Relaxed surfaces of BaO4 (C2/c)

Miller indices refer to the conventional cell with roughly a = 5.3 Å, b = 8.5 Å, c = 6.8 Å, beta = 91.9°. A slab's termination, or an adsorbate's site, needn't be the most stable one. Unless it was free, the lattice is the bulk crystal's, which may come from another functional.

A (010) slab (6 Ba and 24 O atoms, net moment 8 μB), relaxed in r2SCAN with the first 14 atoms held:
30
Lattice="5.1133 0 0 -0.2227 6.7363 0 0 0 27.6916" pbc="T T F"
O 3.012 0.282 11.4
O 1.99 3.086 11.4
O 2.901 3.65 12.096
O 1.879 6.454 12.096
Ba -0.056 1.684 12.998
O 0.178 4.458 13.162
O 4.601 5.647 13.162
O 2.846 1.089 14.53
O 2.156 2.279 14.53
Ba 2.39 5.052 14.693
O 0.455 0.282 15.596
O 4.547 3.086 15.596
O 0.344 3.65 16.291
O 4.435 6.454 16.291
O -0.039 1.504 7.741
O 0.066 0.313 8.263
O 2.92 4.283 8.771
Ba 2.543 1.533 8.948
O 2.307 5.332 9.295
O -0.03 2.438 9.697
O 0.172 1.242 10.279
Ba 4.879 5.141 10.521
Ba 2.568 1.596 17.171
O 2.162 5.494 17.413
O 2.364 4.299 17.995
O 0.027 1.405 18.396
Ba 4.904 5.204 18.743
O 4.527 2.453 18.92
O 2.268 6.423 19.428
O 2.373 5.233 19.95

A (112) slab (8 Ba and 32 O atoms, net moment 16 μB), relaxed in r2SCAN with the first 20 atoms held:
40
Lattice="4.9132 0 0 -0.5243 11.1804 0 0 0 25.1734" pbc="T T F"
O 0.95 8.016 10.531
O 3.176 11.102 10.703
Ba 3.349 2.952 10.879
O 0.388 5.223 10.921
O 0.591 9.203 11.125
O 1.253 1.252 11.417
O 1.456 5.232 11.622
Ba 3.408 7.503 11.663
O 3.057 10.533 11.84
O 0.895 2.438 12.012
O 3.61 4.531 13.162
O 0.924 7.617 13.334
Ba 0.573 10.647 13.51
O 3.049 1.738 13.552
O 3.251 5.718 13.756
O 3.39 8.947 14.048
O 4.117 1.747 14.253
Ba 1.156 4.018 14.294
O 0.804 7.048 14.471
O 3.031 10.134 14.643
O 0.685 8.579 7.572
O 3.452 0.142 7.808
O 0.927 2.938 7.794
O 4.414 8.505 8.029
Ba 0.81 5.714 8.352
O 3.439 1.264 8.53
Ba 0.997 0.156 8.891
O 3.258 4.895 8.886
O 0.924 2.971 9.111
O 3.255 6.263 9.221
O 1.25 0.707 15.952
O 3.581 3.999 16.062
O 1.247 2.074 16.287
Ba 3.508 6.814 16.282
O 1.066 5.706 16.643
Ba 3.695 1.256 16.821
O -0.434 9.645 17.145
O 3.578 4.031 17.38
O 1.052 6.828 17.365
O 3.296 9.571 17.602

A (100) slab (10 Ba and 40 O atoms, net moment 20 μB), relaxed in r2SCAN:
50
Lattice="6.74 0 0 0 8.3912 0 0 0 26.9498" pbc="T T F"
O 2.686 3.779 7.333
O 6.056 4.612 7.333
O 5.436 1.11 7.903
O 2.066 7.281 7.903
O 6.584 3.948 8.236
O 3.214 4.443 8.236
O 4.354 1.407 8.616
O 0.984 6.984 8.616
Ba 1.334 1.401 8.744
Ba 4.704 6.99 8.744
O 6.066 0.323 10.432
O 2.696 8.068 10.432
O 2.222 2.988 10.511
O 5.592 5.403 10.511
O 0.9 2.694 11.026
O 4.27 5.698 11.026
Ba 4.812 2.939 11.12
Ba 1.442 5.452 11.12
O 3.322 0.304 11.377
O 6.692 8.087 11.377
O 2.849 3.884 13.02
O 6.219 4.507 13.02
O 5.549 1.453 13.305
O 2.179 6.938 13.305
Ba 1.516 1.379 13.475
Ba 4.886 7.013 13.475
O 4.223 1.453 13.645
O 0.853 6.938 13.645
O 0.183 3.884 13.93
O 3.553 4.507 13.93
O 6.45 0.304 15.573
O 3.08 8.087 15.573
Ba 4.96 2.939 15.829
Ba 1.59 5.452 15.829
O 2.132 2.694 15.924
O 5.502 5.698 15.924
O 0.81 2.988 16.439
O 4.18 5.403 16.439
O 3.707 0.323 16.518
O 0.337 8.068 16.518
Ba 1.698 1.401 18.206
Ba 5.068 6.99 18.206
O 5.418 1.407 18.334
O 2.048 6.984 18.334
O 3.188 3.948 18.714
O 6.558 4.443 18.714
O 4.337 1.11 19.046
O 0.967 7.281 19.046
O 0.346 3.779 19.616
O 3.716 4.612 19.616

A (11-1) slab (6 Ba and 24 O atoms, net moment 10 μB), relaxed in r2SCAN with the first 14 atoms held:
30
Lattice="4.9132 0 0 -2.3683 7.9259 0 0 0 26.8775" pbc="T T F"
O 3.66 3.67 11.322
O 0.797 0.801 11.555
O 1.864 1.5 11.611
O 1.546 6.557 11.844
O 4.019 2.969 12.449
Ba 1.564 4.05 13.064
O -0.92 5.724 13.103
Ba 3.758 0.552 13.814
O -1.04 6.804 13.774
O 1.303 1.632 14.428
O 1.407 5.97 15.033
O 3.457 3.102 15.266
O -0.388 3.801 15.322
O 1.662 0.932 15.556
O -1.954 7.876 8.213
O -0.358 4.086 8.373
O 0.976 3.98 8.604
O 1.309 0.781 8.741
Ba 3.746 1.751 9.473
O 1.373 4.738 9.64
Ba -1.127 6.142 10.211
O 1.268 7.38 10.767
O 1.685 5.148 16.11
Ba -0.833 6.386 16.667
O 1.58 7.789 17.237
Ba 1.576 2.851 17.405
O -0.901 3.821 18.136
O 4.345 0.622 18.274
O 0.766 0.515 18.505
O -0.006 4.652 18.664

A (021) slab (6 Ba and 24 O atoms, net moment 10 μB), relaxed in r2SCAN with the first 14 atoms held:
30
Lattice="5.1133 0 0 2.334 7.9361 0 0 0 26.6344" pbc="T T F"
O 5.569 2.642 11.461
O 2.156 4.9 11.612
O 5.291 7.472 11.603
O 4.658 1.795 11.753
O 2.267 0.546 12.231
O 4.547 5.021 12.944
Ba 2.39 7.168 13.217
Ba 2.501 2.987 13.559
O 5.457 5.133 13.832
O 5.403 1.672 14.544
O 3.012 0.423 15.023
O 4.713 2.682 15.173
O 2.735 5.254 15.164
O 4.435 7.513 15.314
O 2.138 5.609 7.373
O 3.346 5.614 7.498
O 4.556 2.961 8.536
O 5.864 3.003 8.503
O 6.933 7.329 9.297
O 3.111 7.306 9.532
Ba 2.625 1.453 9.796
Ba 5.081 5.166 10.106
O 2.811 3.925 10.876
O 2.307 6.089 16.229
Ba 4.887 5.067 16.522
O 2.422 2.839 16.847
Ba 5.135 0.721 16.997
O 1.454 3.128 17.651
O 2.624 0.495 18.183
O 5.424 7.195 18.19

A (13-3) slab (14 Ba and 56 O atoms, net moment 24 μB), relaxed in r2SCAN with the first 27 atoms held:
70
Lattice="8.7426 0 0 -4.2224 9.9001 0 0 0 27.8939" pbc="T T F"
O 1.906 4.367 11.771
Ba 4.067 7.325 11.834
O -0.703 3.663 12.218
O 2.372 9.769 12.191
O 7.059 1.02 12.489
O 1.391 7.127 12.462
Ba 5.364 3.465 12.846
O -1.218 6.423 12.909
O -3.47 9.492 13.035
O -0.098 3.096 13.315
O -2.35 6.165 13.441
Ba -0.19 9.123 13.504
O 2.338 1.667 13.86
O 3.783 5.461 13.888
O -2.865 8.925 14.132
O 2.803 2.819 14.159
Ba 1.108 5.263 14.516
O 3.268 8.221 14.579
O 5.238 1.39 14.705
O 4.388 4.894 14.985
O 2.136 7.964 15.11
Ba -0.224 1.022 15.174
O 6.824 3.466 15.53
O -0.473 7.259 15.558
O 5.843 0.824 15.801
O -1.454 4.617 15.829
Ba 5.594 7.061 16.185
O 5.005 1.732 7.452
O 3.813 1.278 7.713
O 2.76 6.885 8.328
O 6.679 4.41 8.424
O 1.379 4.592 8.411
O 1.59 7.258 8.483
Ba 4.021 3.941 8.8
O 1.2 3.479 9.072
O 6.67 3.536 9.39
O 8.066 0.784 9.576
Ba 5.452 0.166 9.716
O 5.64 5.993 9.7
O -1.58 9.167 9.816
O 4.009 9.46 10.05
Ba -0.392 5.529 10.308
O 3.971 2.176 10.66
O 5.629 5.14 10.742
O -1.763 8.354 10.769
O 2.808 5.012 11.05
Ba 1.332 1.672 11.226
O 0.995 7.707 11.274
O 4.026 1.178 11.719
O 3.229 0.187 16.2
O 1.128 3.12 16.414
O 0.209 6.616 16.581
O -2.134 9.607 16.698
Ba 3.898 2.836 16.811
O 2.853 6.363 17.632
O 3.969 9.032 17.611
O 1.401 2.482 17.692
Ba 1.172 8.848 17.721
O 5.569 4.888 17.826
O 2.389 5.196 17.812
O 7.216 1.741 18.118
Ba -0.439 4.273 18.256
O -1.823 7.627 18.744
O 5.562 4.046 18.836
O 4.007 1.059 18.928
O 3.658 8.776 18.885
Ba 1.357 0.39 19.133
O -0.759 7.019 19.173
O 7.709 1.778 19.334
O 3.954 0.034 19.777

A (130) slab (10 Ba and 40 O atoms, net moment 20 μB), relaxed in r2SCAN with the first 12 atoms held:
50
Lattice="6.74 0 0 0.2534 8.7389 0 0 0 26.6702" pbc="T T F"
O 3.722 2.001 11.409
O 3.272 6.738 12.807
Ba 1.685 0.6 13.205
O 5.661 0.964 13.193
O 2.375 3.862 13.166
O 0.436 5.923 13.253
O 6.642 7.072 13.417
O 4.449 0.394 13.505
O 1.164 3.292 13.478
Ba 5.139 3.656 13.465
O 3.806 6.257 13.863
O 3.103 2.255 15.261
O 6.48 7.123 6.934
O 6.295 5.935 7.096
O 2.336 3.237 7.829
O 2.395 6.522 8.138
O 1.222 3.569 8.46
O 3.483 5.974 8.499
O 4.326 0.802 8.555
O 5.671 0.884 8.648
Ba 1.598 0.729 8.785
Ba 5.042 3.532 8.828
O 5.869 5.665 10.105
O 3.029 2.533 10.418
O 2.618 8.109 10.748
O 4.76 5.263 10.838
Ba 1.815 5.373 10.781
O 0.273 1.95 10.93
O 1.174 7.935 10.853
O 6.583 3.187 11.013
Ba 5.246 8.112 11.005
O 0.242 1.069 15.657
O 6.551 2.306 15.74
Ba 1.832 4.882 15.665
O 5.904 5.06 15.817
O 2.318 7.732 15.832
O 4.46 4.886 15.922
Ba 5.263 7.621 15.889
O 3.796 1.723 16.252
O 1.209 7.33 16.565
Ba 1.783 0.724 17.842
Ba 5.226 3.527 17.885
O 1.153 3.372 18.022
O 2.498 3.454 18.115
O 5.602 0.687 18.21
O 3.595 7.021 18.171
O 4.683 6.473 18.532
O 4.488 1.019 18.841
O 0.782 7.06 19.574
O 0.597 5.872 19.736

A (011) slab (8 Ba and 32 O atoms, net moment 16 μB), relaxed in r2SCAN with the first 18 atoms held:
40
Lattice="5.1133 0 0 -0.2227 10.7606 0 0 0 25.4632" pbc="T T F"
Ba -0.056 6.623 10.888
O 1.99 8.746 10.981
O 4.658 2.824 11.416
O 0.455 3.72 11.421
O 2.846 5.056 11.383
O 2.267 1.487 11.454
O 2.901 8.558 11.856
Ba -0.167 10.681 11.949
O 2.156 5.801 12.31
O 0.178 8.232 13.153
Ba 2.501 3.351 13.514
O 4.547 5.475 13.607
O 3.012 0.448 14.047
O 0.289 1.785 14.009
O 1.879 10.313 14.042
O 4.601 8.976 14.08
O 0.344 5.286 14.483
Ba 2.39 7.41 14.575
O 3.165 1.345 7.115
O 1.908 1.357 7.28
O -0.173 9.516 8.018
O -0.05 3.194 8.471
Ba 2.387 9.574 8.477
O 3.199 7.027 8.844
O -0.069 4.444 8.902
O 1.902 6.796 8.85
Ba 2.527 3.344 9.384
O -0.171 9.483 9.37
O 2.859 0.828 10.373
O 4.811 2.443 15.09
O 2.505 4.549 16.093
Ba -0.193 10.689 16.079
O 4.248 7.006 16.62
O 0.432 7.237 16.613
O 2.403 9.588 16.561
O 2.606 0.078 16.992
Ba -0.053 4.458 16.986
O 2.507 4.517 17.445
O 0.648 1.915 18.184
O 4.505 1.927 18.349

A (113) slab (12 Ba and 48 O atoms, net moment 24 μB), relaxed in r2SCAN with the first 24 atoms held:
60
Lattice="4.9132 0 0 1.7282 14.8995 0 0 0 27.9551" pbc="T T F"
O 4.117 1.89 11.716
O 0.924 7.83 11.848
O 3.251 5.886 11.929
Ba 1.156 4.118 12.158
Ba 5.486 10.781 12.557
O 3.39 9.013 12.787
O 5.717 7.069 12.867
O 2.525 13.01 12.999
O 1.358 0.929 13.109
O 3.031 10.076 13.581
O 3.592 12.894 13.691
O 3.585 3.935 13.823
O 0.999 1.992 13.903
Ba 3.816 0.223 14.133
Ba 3.233 6.887 14.531
O 3.465 3.174 14.841
O 1.138 5.118 14.761
O 5.186 9.115 14.973
O 5.747 11.933 15.083
O 0.779 6.181 15.555
O 1.34 9 15.665
O 1.332 0.041 15.797
O 5.388 12.996 15.877
Ba 3.292 11.228 16.107
O 4.814 14.686 8.014
O 6.036 14.623 8.097
O 0.69 5.873 8.461
O 1.955 5.937 8.451
O 1.356 2.319 8.604
Ba 3.786 3.482 8.881
O 5.849 8.587 9.209
O 3.315 11.984 9.545
O 1.347 3.009 9.896
O 5.623 9.62 9.982
Ba 3.405 7.799 10.281
Ba 1.271 0.36 10.416
O 3.723 1.395 10.509
O 3.159 11.242 10.51
O 5.942 12.986 10.75
O 3.911 5.203 10.851
O 5.088 13.489 11.598
O 3.715 1.22 16.539
Ba 1.11 2.722 16.474
O 3.658 8.595 17.028
O 2.969 14.348 16.953
O 3.55 2.045 17.709
O 3.25 5.677 17.723
O 2.862 9.14 17.913
O 5.62 10.854 18.137
Ba 0.921 6.918 18.157
Ba 5.422 14.294 18.358
O 1.079 4.227 18.616
O 3.129 12.464 18.69
O 3.32 6.274 18.974
O 5.481 10.12 19.115
O 2.974 13.475 19.498
Ba 3.518 3.723 19.629
O 1.113 4.823 19.911
O 1.711 1.293 19.971
O 0.439 1.274 20.067

A (023) slab (12 Ba and 48 O atoms, net moment 22 μB), relaxed in r2SCAN:
60
Lattice="5.1133 0 0 2.334 14.2761 0 0 0 26.9744" pbc="T T F"
O 2.527 7.959 7.095
O 4.91 4.282 7.596
O 2.208 7.313 8.112
O 4.907 5.389 8.346
O 5.99 12.664 8.391
O 3.732 12.791 8.434
Ba 2.36 4.232 8.497
O 5.064 9.116 8.793
Ba 2.377 10.37 8.91
O 2.888 1.587 9.105
O 4.869 12.603 9.134
O 1.884 2.016 9.867
O 4.982 9.831 9.993
Ba 7.311 14.256 10.372
O 4.473 3.286 10.509
O 2.548 5.624 10.729
Ba 4.994 7.124 10.659
O 5.435 4.097 10.75
O 2.182 8.606 10.919
O 2.376 11.717 11.13
O 4.727 13.913 11.641
O 1.929 5.893 11.925
O 2.986 8.647 11.964
O 3.064 0.525 12.307
Ba 4.83 11.049 12.353
O 2.294 12.373 12.394
Ba 2.429 3.359 12.621
O 0.299 1.552 12.791
O 4.538 5.439 13.065
O 5.326 8.392 13.252
O 4.678 2.185 13.722
O 5.466 5.138 13.91
O 4.591 9.025 14.183
Ba 2.462 7.218 14.353
O 4.931 12.48 14.581
Ba 2.395 13.804 14.621
O 1.827 10.051 14.667
O 1.904 1.93 15.01
O 2.961 4.684 15.049
O 2.498 10.94 15.334
O 4.848 13.136 15.845
O 2.709 1.971 16.055
O 2.343 4.953 16.245
O 4.569 6.48 16.224
Ba 5.01 3.453 16.316
O 5.531 7.291 16.466
Ba 5.027 10.597 16.602
O 5.022 0.746 16.981
O 3.007 8.56 17.108
O 2.356 12.25 17.841
O 2.003 8.99 17.87
Ba 2.514 0.207 18.064
O 4.94 1.461 18.181
Ba 2.53 6.344 18.477
O 3.492 12.062 18.54
O 5.097 5.188 18.628
O 6.348 12.189 18.584
O 2.683 3.264 18.862
O 5.094 6.295 19.378
O 2.363 2.618 19.879

A (114) slab (14 Ba and 56 O atoms, net moment 28 μB), relaxed in r2SCAN with the first 29 atoms held:
70
Lattice="4.9132 0 0 -0.9327 18.8976 0 0 0 28.1726" pbc="T T F"
O 3.057 11.057 11.947
Ba 2.825 14.781 12.026
O 0.729 12.999 12.07
O 3.251 5.899 12.446
Ba 1.156 4.116 12.49
O 0.924 7.841 12.57
O -0.136 16.951 12.698
O 0.37 13.973 12.971
O 1.358 0.845 13.102
O 0.932 16.764 13.374
O 0.804 6.977 13.503
O 3.39 8.919 13.626
Ba 0.573 10.701 13.583
Ba 3.816 0.037 14.047
O 0.999 1.819 14.003
O 3.585 3.761 14.126
O 2.525 12.872 14.255
O 3.031 9.893 14.527
O 3.086 15.663 14.658
O 3.592 12.684 14.931
O 3.465 2.898 15.06
Ba 3.233 6.622 15.139
O 1.138 4.839 15.183
Ba 0.631 14.855 15.603
O 2.727 16.637 15.559
O 0.4 18.579 15.683
O 0.272 8.792 15.811
O 0.779 5.814 16.084
O 0.834 11.583 16.215
O 3.092 0.097 7.902
O 4.315 0.087 7.957
O 1.352 2.654 8.784
O 0.643 6.236 8.977
O 1.901 6.295 9.004
O 0.689 16.151 9.088
Ba 3.78 3.753 9.192
O 0.914 8.774 9.96
O 0.497 15.357 10.004
O 1.343 3.198 10.144
Ba 1.285 0.487 10.374
O 3.327 17.038 10.401
O 3.737 1.457 10.488
O 0.653 9.746 10.789
Ba 3.38 7.968 11.02
O 3.162 11.87 11.003
O 3.887 5.289 11.307
O 2.406 17.415 11.255
O 4.136 1.726 11.773
O 3.715 0.788 16.54
Ba 1.105 2.289 16.628
O 1.286 8.552 16.601
O 0.308 17.848 16.757
Ba 3.295 10.689 17.062
O 0.375 12.52 17.088
O 3.023 14.372 17.451
O 3.559 1.519 17.773
O 3.261 5.232 18.139
Ba 2.763 17.687 18.159
O 3.755 8.402 18.263
O 0.521 15.83 18.325
O 2.925 13.541 18.365
Ba 0.918 6.424 18.711
O 1.085 3.654 18.87
O 2.686 8.77 18.966
O 0.318 16.766 19.208
O 3.317 5.657 19.459
Ba 3.523 3.058 19.812
O 1.685 0.565 19.89
O 0.419 0.526 20.038
O 1.121 4.102 20.22

A (11-4) slab (14 Ba and 56 O atoms, net moment 28 μB), relaxed in r2SCAN with the first 30 atoms held:
70
Lattice="4.9132 0 0 0.7009 18.5428 0 0 0 28.7606" pbc="T T F"
Ba 4.341 7.04 12.237
O 1.882 5.807 12.395
O 4.641 4.128 12.607
O 4.184 9.758 12.659
O 4.398 13.737 12.738
O 4.517 12.47 12.85
O 4.731 16.449 12.929
O 3.573 3.536 12.981
O 1.419 1.858 13.193
Ba 3.873 0.624 13.351
Ba 2.088 11.108 13.824
O 4.543 9.875 13.981
O 2.388 8.197 14.193
O 1.932 13.826 14.245
O 2.145 17.805 14.324
O 2.265 16.538 14.436
O 1.778 1.975 14.515
O 1.321 7.604 14.568
O 4.08 5.926 14.78
Ba 1.621 4.693 14.937
Ba 4.749 15.176 15.41
O 2.291 13.943 15.567
O 5.049 12.265 15.779
O 4.592 17.894 15.831
O 4.105 3.331 15.911
O 4.225 2.064 16.023
O 4.439 6.043 16.102
O 3.982 11.672 16.154
O 1.827 9.994 16.366
Ba 4.282 8.761 16.523
O 2.35 17.738 8.171
O 1.647 0.529 8.266
O 5.051 15.308 9.113
Ba 4.815 18.327 9.158
O 4.303 14.408 9.56
O 4.14 2.382 9.695
O 1.877 12.688 10.122
O 1.901 9.565 10.354
Ba 4.378 11.496 10.43
Ba 1.679 2.808 10.702
O 4.185 1.647 10.96
O 1.872 8.418 10.955
O 1.505 5.571 11.11
O 2.702 18.514 11.121
O 1.732 17.64 11.205
O 1.945 12.156 11.465
O 4.438 16.168 11.648
Ba 1.936 14.905 11.751
Ba 1.681 0.617 16.95
O 2.678 16.405 17.241
O 4.831 18.08 17.185
O 1.771 3.422 17.585
O 1.862 7.431 17.648
O 2.284 10.207 17.619
O 1.771 15.649 17.837
O 4.484 14.127 17.852
O 1.84 6.17 17.966
Ba 2.044 12.923 18.094
Ba 4.24 4.473 18.323
O 4.487 1.695 18.988
O 1.783 3.599 18.959
O 4.65 10.874 19.002
O 4.603 13.797 19.225
O 4.631 9.721 19.44
Ba 4.514 16.467 19.385
O 3.513 1.122 19.522
O 2.024 17.754 19.697
O 2.053 16.765 20.583
O 1.858 12.686 21.218
O 1.906 13.904 21.244

A (012) slab (14 Ba and 56 O atoms, net moment 28 μB), relaxed in r2SCAN with the first 28 atoms held:
70
Lattice="5.1133 0 0 -0.2227 18.084 0 0 0 27.9697" pbc="T T F"
O 4.601 8.579 12.237
O 1.99 1.472 12.33
Ba 2.39 6.936 12.255
O 1.879 9.869 12.589
O 2.735 4.242 12.696
O 1.933 16.351 12.746
O 2.789 10.724 12.854
O 2.901 1.037 13.113
O 0.067 12.015 13.206
Ba 2.278 13.657 13.187
Ba 4.946 3.042 13.818
O 2.045 4.685 13.8
O 4.324 15.662 13.893
O 4.435 5.975 14.152
O 0.178 0.348 14.259
O 4.49 12.458 14.309
O 0.233 6.831 14.416
Ba 4.835 9.763 14.75
O 0.121 15.227 14.675
O 2.623 8.121 14.768
O 4.601 0.791 15.362
Ba 2.167 17.233 15.381
O 1.767 11.769 15.455
O 1.879 2.082 15.714
O 2.512 14.539 15.822
O 1.933 8.564 15.872
O 2.789 2.937 15.979
O 2.678 11.334 16.238
O 0.283 3.917 7.506
O 4.294 3.389 7.671
O 2.602 5.711 8.459
O 2.026 9.011 8.536
O 3.271 9.108 8.624
Ba 0.014 6.737 8.856
O 1.647 17.495 9.278
O 2.813 0.157 9.529
O 2.59 6.236 9.808
O 2.279 11.304 9.858
Ba 2.46 3.551 10.071
O 0.292 1.634 10.162
O 4.978 4.613 10.339
O 4.532 13.778 10.551
O 2.134 12.251 10.749
Ba 4.846 10.737 10.824
O 4.519 1.92 11.112
O 0.171 8.125 11.058
O 0.136 14.596 11.154
O 0.425 4.756 11.555
O 2.652 15.86 11.689
Ba 4.774 17.494 11.744
O 0.12 4.24 16.289
Ba 2.377 5.758 16.254
Ba 4.785 13.552 16.763
O 2.254 14.385 17.159
O 4.303 16.336 17.226
O 4.597 4.734 17.485
O 0.08 10.97 17.462
O 0.119 17.15 17.535
Ba 4.975 2.092 17.718
O 2.641 0.574 17.841
O 4.713 8.389 17.913
Ba 2.165 9.194 18.485
O 4.482 11.324 18.496
O 2.435 1.513 18.722
O 2.195 6.566 18.675
O 4.682 8.793 19.234
Ba 4.764 6.139 19.619
O 1.51 3.692 19.907
O 2.755 3.773 19.921
O 2.195 7.013 20.067

A (133) slab (14 Ba and 56 O atoms, net moment 28 μB), relaxed in r2SCAN with the first 25 atoms held:
70
Lattice="8.7426 0 0 3.8317 10.0578 0 0 0 27.3673" pbc="T T F"
O 6.169 3.406 11.6
Ba 4.71 6.08 11.837
O 7.385 6.688 12.089
O 9.25 9.783 12.232
Ba 8.094 0.333 12.484
O 6.634 3.007 12.721
O 9.994 7.071 12.831
O 4.813 0.768 12.893
O 3.734 3.823 13.072
O 11.127 7.578 13.134
O 1.913 1.584 13.244
Ba 9.196 4.258 13.48
O 3.129 4.866 13.733
O 4.993 7.961 13.875
Ba 7.669 8.569 14.128
O 2.378 1.185 14.364
O 5.738 5.249 14.474
O 4.388 9.003 14.537
O 8.22 2.001 14.715
O 6.87 5.755 14.778
O 10.23 9.82 14.887
Ba 4.94 2.436 15.124
O 7.615 3.043 15.376
O 9.48 6.139 15.519
Ba 3.412 6.746 15.772
O 9.19 1.719 7.127
O 9.659 2.893 7.132
O 7.217 8.863 8.427
O 6.963 0.625 8.494
O 6.92 5.899 8.657
Ba 4.616 9.409 8.804
O 3.496 0 9.005
O 5.043 3.434 9.026
O 5.889 6.455 9.098
Ba 7.827 3.184 9.292
O 10.041 5.107 9.466
O 6.479 0.765 9.697
O 4.384 4.344 9.655
O 3.029 7.476 9.817
Ba 9.08 8.02 10.25
O 0.774 1.441 10.317
O 10.595 4.992 10.58
O 11.692 8.572 10.679
Ba 3.331 1.997 10.918
O 5.655 8.663 11.149
O 9.313 2.559 11.243
O 8.063 5.745 11.373
O 6.667 9.365 11.618
O 1.531 3.408 15.939
O 10.77 9.57 16.071
O 8.839 7.191 16.197
O 2.659 4.009 16.285
O 6.068 8.15 16.604
Ba 0.804 0.715 16.728
O 3.512 1.047 16.947
O 5.341 4.148 17.089
Ba 7.911 4.959 17.332
O 6.435 7.79 17.782
O 5.121 5.24 17.868
Ba 8.898 9.237 18.034
O 6.057 1.787 18.18
O 3.674 8.374 18.151
O 3.002 0.669 18.265
O 10.93 6.162 18.352
O 9.351 2.808 18.502
Ba 3.377 3.188 18.71
O 11.595 9.092 18.797
O 9.941 6.76 18.878
O 9.524 3.878 19.276
O 5.575 1.585 19.381

A (223) slab (14 Ba and 56 O atoms, net moment 28 μB), relaxed in r2SCAN with the first 28 atoms held:
70
Lattice="4.9132 0 0 1.6123 19.0583 0 0 0 27.5527" pbc="T T F"
O 5.388 13.447 11.667
O 5.168 17.942 11.936
O 5.186 9.477 12.014
O 2.941 14.862 12.192
Ba 3.233 7.221 12.287
Ba 3.292 11.837 12.435
O 3.585 4.196 12.53
O 1.34 9.582 12.707
O 1.358 1.116 12.786
O 1.138 5.612 13.054
O 0.999 2.373 13.211
O 0.779 6.869 13.479
O 2.409 17.462 13.558
O 3.465 3.789 13.735
Ba 5.37 15.206 13.83
Ba 3.816 0.764 13.978
O 5.721 12.181 14.074
O 3.494 9.101 14.329
O 3.476 17.567 14.251
O 3.274 13.597 14.598
O 3.135 10.358 14.754
O 2.915 14.854 15.023
O 2.933 6.388 15.101
O 5.602 11.774 15.278
Ba 0.981 4.133 15.373
Ba 1.04 8.749 15.522
O 1.332 1.107 15.617
O 4.001 6.493 15.794
O 5.296 11.343 7.11
O 5.355 18.627 7.823
O 5.327 12.277 7.951
O 2.947 14.851 8.184
O 2.867 16.098 8.646
O 5.248 18.139 8.939
O 0.838 6.796 9.25
Ba 5.675 9.628 9.398
Ba 5.418 14.732 9.374
O 3.331 4.113 9.567
O 0.908 1.432 9.836
O 3.214 8.947 10.105
O 3.324 5.279 10.213
O 3.234 10.361 10.158
O 4.693 1.405 10.451
O 0.832 7.02 10.544
Ba 0.872 4.194 10.651
O 5.937 12.458 10.87
O 2.968 14.894 10.888
Ba 2.771 17.833 10.883
O 5.302 16.639 11.406
O 5.505 16.891 16.022
O 3.849 2.52 16.103
O 5.471 18.275 16.401
O 1.283 1.038 16.919
O 3.273 3.513 16.889
Ba 3.036 17.165 16.907
Ba 3.396 11.746 17.156
O 3.442 8.935 17.269
O 4.453 14.538 17.455
O 0.944 10.677 17.596
O 1.05 5.607 17.658
O 1.068 7.019 17.708
O 3.302 14.51 18.019
O 5.851 11.845 18.239
Ba 3.715 1.234 18.39
Ba 3.519 6.334 18.411
O 3.432 9.168 18.563
O 2.973 18.851 19.136
O 1.272 1.043 19.596
O 3.8 3.668 19.82
O 3.857 4.59 20.677

A (11-3) slab (12 Ba and 48 O atoms, net moment 17.9 μB), relaxed in r2SCAN with the first 26 atoms held:
60
Lattice="4.9132 0 0 -1.9599 14.5612 0 0 0 27.612" pbc="T T F"
O -0.388 6.122 11.632
O 1.766 7.813 11.604
Ba -0.688 9.056 11.582
O 3.457 5.492 11.94
Ba 3.758 2.557 11.99
O 1.303 3.8 11.968
O -0.845 11.712 12.297
O 1.328 1.097 12.809
O -0.512 14.387 12.783
O 1.662 3.773 13.295
O -0.486 11.684 13.624
Ba 1.972 12.927 13.602
O 2.273 9.993 13.652
Ba 1.505 6.429 14.01
O -0.95 7.672 13.988
O 1.205 9.363 13.96
O 3.776 1.022 14.317
O 4.109 3.697 14.803
O 3.989 4.969 14.829
O -0.591 7.644 15.315
O 4.135 0.994 15.644
Ba 1.68 2.237 15.622
O 0.02 13.864 15.672
Ba -0.747 10.3 16.03
O 1.711 11.543 16.008
O -1.047 13.234 15.98
O -0.801 8.783 7.085
O -0.773 10.915 7.848
Ba 1.678 9.669 8.212
O -0.781 8.252 8.285
O 1.527 2.349 8.7
O 4.001 4.992 8.705
O 0.728 1.483 9.043
O -0.767 10.505 9.122
O 1.719 12.234 9.318
O 3.994 4.009 9.608
Ba 1.542 5.295 9.788
Ba -0.728 13.155 10.057
O 3.061 0.624 10.307
O 1.394 7.85 10.253
O 1.686 11.821 10.697
O 1.69 10.453 10.813
O 3.852 0.004 11.202
O 1.583 4.791 16.407
O 1.788 8.902 16.799
O 1.792 7.535 16.915
O 2.374 4.172 17.304
O 2.083 11.505 17.36
Ba -0.707 6.199 17.554
Ba 1.936 14.061 17.825
O 1.444 0.786 18.003
O 1.759 7.122 18.293
O -0.668 8.85 18.488
O -0.204 3.309 18.563
O 3.907 2.446 18.907
O -0.523 14.365 18.908
O -0.654 11.106 19.328
Ba 1.8 9.687 19.401
O -0.662 8.436 19.761
O -0.634 10.577 20.527
